Relaxed surfaces of MnMoO4 (C2/m)

Miller indices refer to the conventional cell with roughly a = 10.5 Å, b = 9.5 Å, c = 7.2 Å, beta = 106.3°. A slab's termination, or an adsorbate's site, needn't be the most stable one. Unless it was free, the lattice is the bulk crystal's, which may come from another functional.

A (110) slab with O2H added as an adsorbate (HMn16Mo16O66, net moment 1 μB), relaxed in r2SCAN+U with the first 28 atoms held:
99
Lattice="8.9698 0 0 0.1162 11.104 0 0 0 26.8993" pbc="T T F"
O 0.331 4.253 6.217
O 4.874 9.811 6.222
O 6.227 1.379 6.401
O 6.355 4.16 6.392
O 1.798 6.928 6.414
O 1.928 9.71 6.387
O 3.312 1.245 6.506
O 7.856 6.793 6.516
O 0.463 1.193 6.596
Mn 7.962 2.685 6.649
O 3.127 4.333 6.63
O 5.005 6.747 6.551
Mn 3.537 8.239 6.648
O 7.671 9.884 6.628
Mn 4.627 2.86 6.778
Mn 0.199 8.413 6.779
Mo 1.914 0.308 7.042
Mo 1.628 5.187 6.964
Mo 6.445 5.866 7.037
Mo 6.175 10.744 6.961
O 8.123 2.655 8.714
O 1.305 5.248 8.687
O 3.756 8.192 8.707
O 5.858 10.821 8.684
O 2.045 0.128 8.777
O 4.579 3.217 8.816
O 6.542 5.706 8.776
O 0.161 8.77 8.818
Mo 8.327 2.422 10.435
Mo 3.908 7.974 10.434
Mo 4.153 3.122 10.506
Mo 8.696 8.674 10.506
Mn 2.274 0.054 10.846
O 3.999 1.347 10.812
O 0.812 1.551 10.823
O 2.617 3.904 10.773
Mn 1.184 5.446 10.785
Mn 6.814 5.603 10.842
O 8.53 6.9 10.814
O 5.338 7.076 10.842
O 7.155 9.447 10.767
Mn 5.728 10.997 10.797
O 6.964 1.48 11.027
O 2.509 7.067 11.006
O 8.426 4.078 11.227
O 4.01 9.634 11.217
O 5.417 4.077 11.369
O 0.973 9.643 11.381
O 1.047 5.695 13.013
O 2.432 0.163 13.14
O 5.455 0.173 13.06
O 6.991 5.706 13.18
O 3.882 2.769 13.292
O 8.465 8.296 13.322
Mn 8.594 4.181 13.548
O 3.849 5.896 13.53
O 5.645 8.253 13.522
O 6.875 2.877 13.559
Mn 5.265 4.338 13.576
O 2.46 8.422 13.584
Mn 4.174 9.735 13.551
Mn 0.838 9.896 13.583
O 8.24 0.318 13.695
O 1.084 2.696 13.723
Mo 6.711 1.12 13.946
Mo 2.316 6.645 13.875
Mo 7.088 7.38 13.932
Mo 2.563 1.806 13.951
O 6.285 1.1 15.638
O 2.887 1.513 15.64
O 1.947 6.492 15.58
O 4.511 9.615 15.611
O 8.615 4.133 15.655
O 5.023 4.557 15.658
O 7.278 7.202 15.66
O 0.857 10.047 15.68
Mo 8.993 3.957 17.351
Mo 4.841 4.614 17.399
Mo 4.572 9.463 17.351
Mo 0.482 10.131 17.39
O 1.547 3.126 17.585
Mn 1.88 6.927 17.612
O 7.921 10.941 17.633
Mn 6.298 1.325 17.728
Mn 2.972 1.551 17.702
Mn 7.503 7.13 17.715
O 3.12 8.586 17.844
O 3.414 5.528 17.867
O 5.984 8.552 17.873
O 4.531 0.058 17.992
O 4.69 2.882 17.951
O 6.255 5.459 18.045
O 0.177 5.636 18.019
O 0.278 8.396 17.961
O 7.732 2.945 18.116
O 1.593 0.038 18.163
H 7.472 2.752 19.672
O 6.345 1.347 20.027
O 7.086 2.327 20.508
